Relaxed structures from a DFT study of the Σ3 (55-1)/(117)[1-10] asymmetric tilt grain boundary in bcc W

They can include metastable forms and reference structures, such as a clean host or a free molecule. Learned potentials proposed many of the starting structures, and made any amorphous part.

One form of the boundary (W116), relaxed in r2SCAN:
116
Lattice="4.4816 0 0 2.2408 16.0026 -0.0026 0 0.1086 26.1991" pbc="T T T"
W 2.241 0 0
W 4.482 1.573 0.225
W 2.241 3.139 0.451
W 4.482 4.706 0.676
W 2.241 6.282 0.899
W 4.482 7.847 1.107
W 2.241 9.411 1.33
W 4.482 10.986 1.555
W 2.241 12.551 1.762
W 4.482 14.117 1.994
W 2.241 15.695 2.219
W 2.241 1.256 2.429
W 4.482 2.823 2.681
W 2.241 4.399 2.886
W 4.482 5.947 3.117
W 2.241 7.524 3.335
W 4.482 9.105 3.53
W 2.241 10.648 3.766
W 4.482 12.221 3.988
W 2.241 13.806 4.182
W 4.482 15.346 4.422
W 4.482 0.93 4.694
W 2.241 2.551 4.825
W 4.482 4.062 5.111
W 2.241 5.613 5.42
W 4.482 7.28 5.451
W 2.241 8.77 5.765
W 4.482 10.316 6.077
W 2.241 11.986 6.097
W 4.482 13.47 6.422
W 2.241 0.809 6.687
W 2.241 14.974 6.722
W 4.482 5.605 7.322
W 2.241 3.566 7.475
W 4.482 1.365 8.05
W 2.241 10.316 7.967
W 4.482 8.253 8.144
W 4.482 15.109 8.568
W 2.241 6.016 8.692
W 2.241 12.958 8.806
W 4.482 3.787 9.135
W 4.482 10.724 9.341
W 2.241 1.65 9.569
W 2.241 8.48 9.772
W 2.241 15.438 9.999
W 4.482 6.34 10.229
W 4.482 13.206 10.402
W 2.241 4.146 10.679
W 2.241 11.043 10.876
W 4.482 1.942 11.131
W 4.482 8.844 11.322
W 4.482 15.747 11.563
W 2.241 6.646 11.785
W 2.241 13.543 11.984
W 4.482 4.45 12.219
W 4.482 11.351 12.421
W 2.241 2.257 12.684
W 2.241 9.152 12.857
W 2.241 16.055 13.097
W 4.482 6.955 13.342
W 4.482 13.85 13.515
W 2.241 4.756 13.778
W 2.241 11.656 13.98
W 4.482 2.564 14.215
W 4.482 9.461 14.414
W 2.241 0.36 14.636
W 2.241 7.263 14.877
W 2.241 14.165 15.068
W 4.482 5.064 15.323
W 4.482 11.961 15.52
W 2.241 2.901 15.797
W 2.241 9.767 15.97
W 4.482 0.669 16.2
W 4.482 7.627 16.427
W 4.482 14.457 16.63
W 2.241 5.383 16.858
W 2.241 12.32 17.065
W 4.482 3.149 17.393
W 4.482 10.091 17.507
W 2.241 0.997 17.631
W 2.241 7.854 18.055
W 2.241 14.742 18.149
W 4.482 5.791 18.232
W 4.482 12.541 18.724
W 2.241 10.502 18.877
W 4.482 1.133 19.477
W 4.482 15.298 19.512
W 2.241 2.637 19.777
W 4.482 4.121 20.102
W 2.241 5.791 20.122
W 4.482 7.336 20.434
W 2.241 8.827 20.748
W 4.482 10.493 20.78
W 2.241 12.045 21.088
W 4.482 13.555 21.374
W 2.241 15.177 21.505
W 2.241 0.761 21.777
W 4.482 2.301 22.017
W 2.241 3.886 22.211
W 4.482 5.459 22.433
W 2.241 7.002 22.669
W 4.482 8.583 22.864
W 2.241 10.159 23.082
W 4.482 11.708 23.313
W 2.241 13.284 23.518
W 4.482 14.851 23.77
W 4.482 0.412 23.98
W 2.241 1.99 24.205
W 4.482 3.556 24.437
W 2.241 5.121 24.645
W 4.482 6.696 24.869
W 2.241 8.259 25.092
W 4.482 9.825 25.3
W 2.241 11.401 25.523
W 4.482 12.968 25.748
W 2.241 14.534 25.974

One form of the boundary (W118), relaxed in r2SCAN:
118
Lattice="4.4816 0 0 2.2408 16.0026 0.0038 0 -7.3516 26.6515" pbc="T T T"
W 0 0 0
W 2.241 1.569 0.228
W 4.482 3.134 0.451
W 2.241 4.708 0.677
W 4.482 6.277 0.882
W 2.241 7.844 1.123
W 4.482 9.421 1.315
W 2.241 10.979 1.544
W 4.482 12.545 1.766
W 2.241 14.12 1.987
W 2.241 -0.319 2.206
W 4.482 1.248 2.45
W 2.241 2.827 2.651
W 4.482 4.372 2.89
W 2.241 5.958 3.158
W 4.482 7.588 3.294
W 2.241 9.099 3.534
W 4.482 10.653 3.765
W 2.241 12.247 3.955
W 4.482 13.783 4.204
W 4.482 -0.642 4.483
W 2.241 0.992 4.592
W 4.482 2.493 4.884
W 4.482 5.848 5.139
W 2.241 4.006 5.192
W 2.241 10.44 5.842
W 4.482 8.703 5.886
W 4.482 11.906 6.202
W 2.241 -0.741 6.462
W 2.241 6.418 6.482
W 2.241 13.403 6.508
W 4.482 4.156 7.025
W 2.241 2.012 7.257
W 2.241 8.781 7.698
W 4.482 -0.184 7.822
W 4.482 6.71 8.006
W 4.482 13.559 8.349
W 2.241 4.489 8.452
W 2.241 11.413 8.582
W 4.482 2.271 8.872
W 4.482 9.207 9.128
W 2.241 0.11 9.34
W 2.241 6.979 9.593
W 4.482 -2.1 9.78
W 4.482 4.804 10.018
W 4.482 11.681 10.196
W 2.241 2.605 10.447
W 2.241 9.519 10.662
W 4.482 0.412 10.89
W 4.482 7.32 11.113
W 2.241 -1.788 11.347
W 2.241 5.107 11.567
W 2.241 12.017 11.776
W 4.482 2.912 11.983
W 4.482 9.831 12.211
W 2.241 0.722 12.442
W 2.241 7.632 12.667
W 4.482 -1.481 12.882
W 4.482 5.428 13.112
W 2.241 -3.673 13.327
W 2.241 3.229 13.541
W 2.241 10.139 13.771
W 4.482 1.025 13.987
W 4.482 7.935 14.211
W 2.241 -1.173 14.443
W 2.241 5.745 14.67
W 4.482 -3.36 14.878
W 4.482 3.55 15.087
W 4.482 10.445 15.306
W 2.241 1.338 15.541
W 2.241 8.245 15.763
W 4.482 -0.862 15.991
W 4.482 6.052 16.206
W 2.241 -3.024 16.457
W 2.241 3.853 16.635
W 2.241 10.757 16.873
W 4.482 1.678 17.06
W 4.482 8.547 17.313
W 2.241 -0.55 17.525
W 2.241 6.386 17.781
W 4.482 -2.755 18.071
W 4.482 4.168 18.201
W 2.241 -4.902 18.304
W 2.241 1.948 18.647
W 2.241 8.841 18.831
W 4.482 -0.124 18.955
W 4.482 6.645 19.396
W 2.241 4.501 19.628
W 4.482 -4.746 20.145
W 4.482 2.24 20.171
W 4.482 9.398 20.191
W 2.241 -3.249 20.451
W 4.482 -1.783 20.811
W 2.241 -0.045 20.768
W 2.241 2.809 21.515
W 4.482 4.651 21.461
W 2.241 6.164 21.769
W 4.482 7.665 22.062
W 2.241 9.3 22.17
W 2.241 -5.126 22.449
W 4.482 -3.59 22.698
W 2.241 -1.996 22.889
W 4.482 -0.442 23.119
W 2.241 1.069 23.359
W 4.482 2.7 23.495
W 2.241 4.285 23.763
W 4.482 5.83 24.003
W 2.241 7.41 24.203
W 4.482 8.977 24.447
W 4.482 -5.463 24.666
W 2.241 -3.887 24.887
W 4.482 -2.322 25.109
W 2.241 -0.764 25.338
W 4.482 0.813 25.531
W 2.241 2.38 25.772
W 4.482 3.95 25.976
W 2.241 5.523 26.203
W 4.482 7.089 26.425

One form of the boundary (W238), relaxed in r2SCAN:
238
Lattice="8.9633 0 0.0053 2.2408 16.0026 -0.0024 2.2213 4.9423 26.8781" pbc="T T T"
W 2.247 8.776 0.121
W 6.718 8.783 0.102
W 4.483 10.351 0.324
W 8.966 10.354 0.323
W 2.242 11.928 0.559
W 6.723 11.921 0.56
W 4.485 13.492 0.773
W 8.963 13.489 0.766
W 2.242 15.058 1
W 6.724 15.058 0.992
W 2.235 0.623 1.216
W 6.726 0.634 1.217
W 4.479 2.186 1.426
W 8.964 2.19 1.42
W 2.241 3.769 1.708
W 6.721 3.774 1.654
W 4.454 5.356 1.892
W 8.984 5.356 1.885
W 2.235 6.899 2.102
W 6.729 6.897 2.115
W 4.483 8.464 2.341
W 8.961 8.467 2.334
W 6.729 10.039 2.537
W 2.238 10.059 2.541
W 4.483 11.599 2.768
W 8.966 11.609 2.754
W 2.239 13.167 2.997
W 6.727 13.167 2.992
W 4.488 14.75 3.205
W 8.96 14.744 3.207
W 6.73 16.3 3.41
W 11.197 16.29 3.431
W 2.235 1.853 3.691
W 6.727 1.876 3.698
W 4.54 3.511 3.781
W 8.91 3.528 3.773
W 6.722 5.027 4.093
W 4.466 6.544 4.391
W 9.009 6.54 4.369
W 2.254 8.22 4.458
W 6.702 8.202 4.513
W 4.487 9.721 4.75
W 8.965 9.717 4.754
W 2.249 4.197 5.041
W 2.249 11.288 5.034
W 6.719 11.286 4.975
W 4.464 12.901 5.168
W 8.988 12.885 5.173
W 6.729 14.419 5.437
W 11.202 14.417 5.433
W 4.466 1.798 5.663
W 8.971 1.846 5.664
W 4.466 15.923 5.737
W 8.979 15.946 5.722
W 2.275 6.522 6.31
W 6.754 6.439 6.356
W 4.536 4.564 6.48
W 8.942 4.602 6.478
W 8.957 7.859 6.765
W 2.247 2.348 7.049
W 6.718 2.346 7.043
W 4.519 11.126 7.016
W 8.921 11.097 7.041
W 2.271 9.307 7.101
W 6.711 9.351 7.089
W 6.731 12.553 7.409
W 6.718 16.076 7.581
W 11.213 16.128 7.567
W 4.496 7.025 7.697
W 4.457 13.987 7.791
W 8.996 13.989 7.785
W 2.223 4.799 8.187
W 6.731 4.751 8.217
W 2.24 11.741 8.355
W 4.483 2.645 8.578
W 8.958 2.661 8.577
W 4.487 9.446 8.881
W 8.957 9.456 8.942
W 4.481 16.441 9.029
W 8.964 16.451 9.004
W 2.215 7.347 9.188
W 6.748 7.357 9.16
W 11.202 14.222 9.415
W 6.727 14.265 9.511
W 8.971 5.147 9.684
W 4.475 5.152 9.677
W 4.503 12.052 9.819
W 8.939 12.06 9.825
W 2.247 2.937 10.134
W 6.713 2.934 10.147
W 2.249 9.851 10.341
W 6.718 9.85 10.343
W 6.722 16.749 10.587
W 11.203 16.755 10.573
W 4.473 7.637 10.806
W 8.969 7.621 10.792
W 4.472 14.543 10.989
W 8.972 14.541 10.995
W 2.237 5.464 11.23
W 6.724 5.467 11.222
W 6.72 12.343 11.413
W 11.205 12.353 11.433
W 4.481 3.258 11.683
W 8.962 3.268 11.669
W 4.483 10.166 11.883
W 8.957 10.168 11.893
W 4.476 17.061 12.115
W 8.967 17.05 12.111
W 2.243 7.964 12.349
W 6.715 7.977 12.334
W 11.204 14.85 12.535
W 6.721 14.862 12.554
W 4.48 5.768 12.778
W 8.96 5.774 12.787
W 4.48 12.659 12.985
W 8.963 12.661 12.98
W 2.238 3.572 13.217
W 6.721 3.571 13.216
W 2.239 10.469 13.439
W 6.721 10.469 13.439
W 6.72 17.368 13.662
W 11.203 17.366 13.661
W 4.478 8.277 13.898
W 8.962 8.279 13.893
W 4.482 15.165 14.09
W 8.961 15.17 14.1
W 2.237 6.088 14.343
W 6.721 6.077 14.324
W 6.726 12.962 14.543
W 11.198 12.974 14.529
W 4.475 3.888 14.767
W 8.965 3.878 14.763
W 4.485 10.77 14.985
W 8.959 10.772 14.995
W 4.479 17.67 15.209
W 8.96 17.681 15.195
W 2.236 8.586 15.445
W 6.722 8.595 15.465
W 11.204 15.475 15.648
W 6.717 15.471 15.656
W 4.469 6.397 15.883
W 8.97 6.396 15.889
W 4.472 13.317 16.086
W 8.968 13.302 16.072
W 2.238 4.183 16.304
W 6.72 4.19 16.291
W 6.724 11.088 16.535
W 11.192 11.088 16.537
W 6.728 18.005 16.731
W 11.194 18.002 16.744
W 4.503 8.879 17.053
W 8.938 8.887 17.059
W 4.47 15.792 17.194
W 8.966 15.787 17.201
W 6.715 6.673 17.367
W 2.24 6.716 17.463
W 6.693 13.582 17.718
W 11.226 13.591 17.689
W 8.961 4.498 17.849
W 4.477 4.488 17.874
W 4.484 11.483 17.936
W 8.955 11.492 17.997
W 4.483 18.278 18.301
W 8.958 18.293 18.3
W 11.202 9.198 18.523
W 11.218 16.139 18.691
W 6.71 16.188 18.661
W 4.445 6.949 19.092
W 8.985 6.951 19.087
W 8.946 13.914 19.181
W 2.229 4.81 19.31
W 6.724 4.863 19.297
W 6.71 8.385 19.469
W 4.521 9.842 19.837
W 6.73 11.588 19.789
W 11.17 11.632 19.777
W 6.724 18.593 19.835
W 11.195 18.59 19.829
W 8.923 9.812 19.862
W 4.485 13.079 20.113
W 4.499 16.337 20.4
W 8.906 16.374 20.398
W 6.687 14.5 20.522
W 11.167 14.416 20.568
W 8.976 5.016 21.141
W 4.462 4.992 21.156
W 4.47 19.093 21.214
W 8.976 19.14 21.215
W 2.24 6.522 21.445
W 6.712 6.52 21.441
W 8.978 8.038 21.71
W 4.453 8.054 21.705
W 11.192 9.651 21.844
W 11.193 16.742 21.837
W 6.722 9.653 21.903
W 4.476 11.222 22.124
W 8.954 11.218 22.127
W 6.739 12.737 22.365
W 11.187 12.718 22.42
W 4.432 14.399 22.509
W 8.976 14.394 22.487
W 6.719 15.911 22.785
W 4.531 17.411 23.105
W 8.902 17.428 23.097
W 6.714 19.063 23.18
W 11.207 19.086 23.187
W 2.245 4.648 23.446
W 6.712 4.638 23.468
W 4.481 6.195 23.671
W 8.953 6.189 23.673
W 6.714 7.772 23.886
W 11.202 7.771 23.881
W 4.475 9.329 24.124
W 8.959 9.34 24.11
W 6.712 10.9 24.341
W 11.203 10.88 24.337
W 4.48 12.472 24.544
W 8.958 12.475 24.537
W 6.712 14.041 24.763
W 11.206 14.04 24.776
W 4.457 15.583 24.993
W 8.987 15.583 24.986
W 6.721 17.165 25.224
W 11.2 17.169 25.17
W 4.477 18.748 25.458
W 8.962 18.752 25.452
W 6.716 20.304 25.661
W 11.206 20.316 25.662
W 6.717 5.88 25.886
W 11.199 5.881 25.878
W 4.479 7.45 26.112
W 8.957 7.447 26.105
W 6.718 9.018 26.318
W 11.199 9.01 26.319
W 4.475 10.585 26.555
W 8.959 10.588 26.554
W 6.724 12.156 26.776
W 11.195 12.162 26.757

One form of the boundary (W119), relaxed in r2SCAN:
119
Lattice="4.4816 0 0 2.2408 16.0026 -0.0093 0 -4.0656 26.8943" pbc="T T T"
W 3.361 8.001 0
W 5.602 9.555 0.26
W 3.361 11.129 0.538
W 5.602 12.697 0.737
W 3.361 14.271 0.942
W 3.361 -0.163 1.114
W 1.12 1.416 1.279
W 3.361 2.988 1.446
W 1.12 4.576 1.687
W 3.361 6.16 1.935
W 5.602 7.689 2.241
W 3.361 9.244 2.49
W 5.602 10.789 2.755
W 3.361 12.361 2.973
W 5.602 13.935 3.163
W 1.12 -0.497 3.362
W 3.361 1.079 3.472
W 1.12 2.7 3.678
W 3.361 4.357 3.754
W 1.12 5.801 4.337
W 3.361 7.371 4.416
W 5.602 8.87 4.719
W 3.361 10.41 5.074
W 5.602 12.074 5.125
W 3.361 13.596 5.422
W 3.361 2.736 5.55
W 5.602 15.136 5.62
W 1.12 0.824 5.707
W 3.361 5.565 6.315
W 1.12 3.434 6.812
W 5.602 10.324 6.979
W 3.361 8.208 7.159
W 3.361 1.18 7.432
W 1.12 -0.943 7.682
W 1.12 5.962 7.731
W 5.602 12.956 7.833
W 3.361 3.765 8.331
W 3.361 10.698 8.375
W 1.12 1.566 8.828
W 5.602 8.456 8.796
W 3.361 -0.667 9.212
W 3.361 6.305 9.307
W 3.361 13.155 9.507
W 1.12 4.106 9.839
W 5.602 10.995 9.926
W 3.361 1.892 10.36
W 3.361 8.799 10.363
W 1.12 -0.33 10.752
W 5.602 6.603 10.855
W 5.602 13.476 11.104
W 3.361 4.414 11.377
W 3.361 11.293 11.491
W 1.12 2.207 11.872
W 5.602 9.103 11.917
W 3.361 0 12.286
W 3.361 6.907 12.422
W 3.361 13.798 12.662
W 1.12 4.714 12.924
W 5.602 11.599 13.057
W 3.361 2.52 13.418
W 3.361 9.401 13.473
W 1.12 0.323 13.835
W 5.602 7.207 13.968
W 3.361 -1.877 14.23
W 3.361 5.015 14.47
W 3.361 11.921 14.606
W 1.12 2.818 14.975
W 5.602 9.714 15.02
W 3.361 0.628 15.401
W 3.361 7.507 15.515
W 1.12 -1.555 15.788
W 1.12 5.318 16.037
W 5.602 12.251 16.14
W 3.361 3.122 16.529
W 3.361 10.029 16.531
W 1.12 0.926 16.966
W 5.602 7.815 17.053
W 3.361 -1.234 17.384
W 3.361 5.616 17.585
W 3.361 12.588 17.68
W 1.12 3.466 18.096
W 5.602 10.355 18.064
W 3.361 1.224 18.517
W 3.361 8.156 18.561
W 1.12 -1.035 19.059
W 5.602 5.959 19.161
W 5.602 12.864 19.21
W 3.361 10.741 19.46
W 3.361 3.714 19.733
W 1.12 1.597 19.913
W 5.602 8.487 20.08
W 3.361 6.357 20.577
W 5.602 11.098 21.185
W 1.12 -3.215 21.272
W 3.361 9.185 21.342
W 3.361 -1.674 21.47
W 1.12 -0.152 21.767
W 3.361 1.511 21.818
W 1.12 3.051 22.173
W 3.361 4.55 22.476
W 5.602 6.12 22.555
W 3.361 7.565 23.138
W 5.602 9.222 23.214
W 3.361 10.843 23.42
W 5.602 12.418 23.53
W 1.12 -2.013 23.729
W 3.361 -0.439 23.919
W 1.12 1.133 24.137
W 3.361 2.677 24.402
W 1.12 4.232 24.651
W 3.361 5.761 24.956
W 5.602 7.346 25.205
W 3.361 8.933 25.446
W 5.602 10.506 25.613
W 3.361 12.085 25.778
W 3.361 -2.35 25.949
W 1.12 -0.776 26.155
W 3.361 0.792 26.354
W 1.12 2.367 26.632
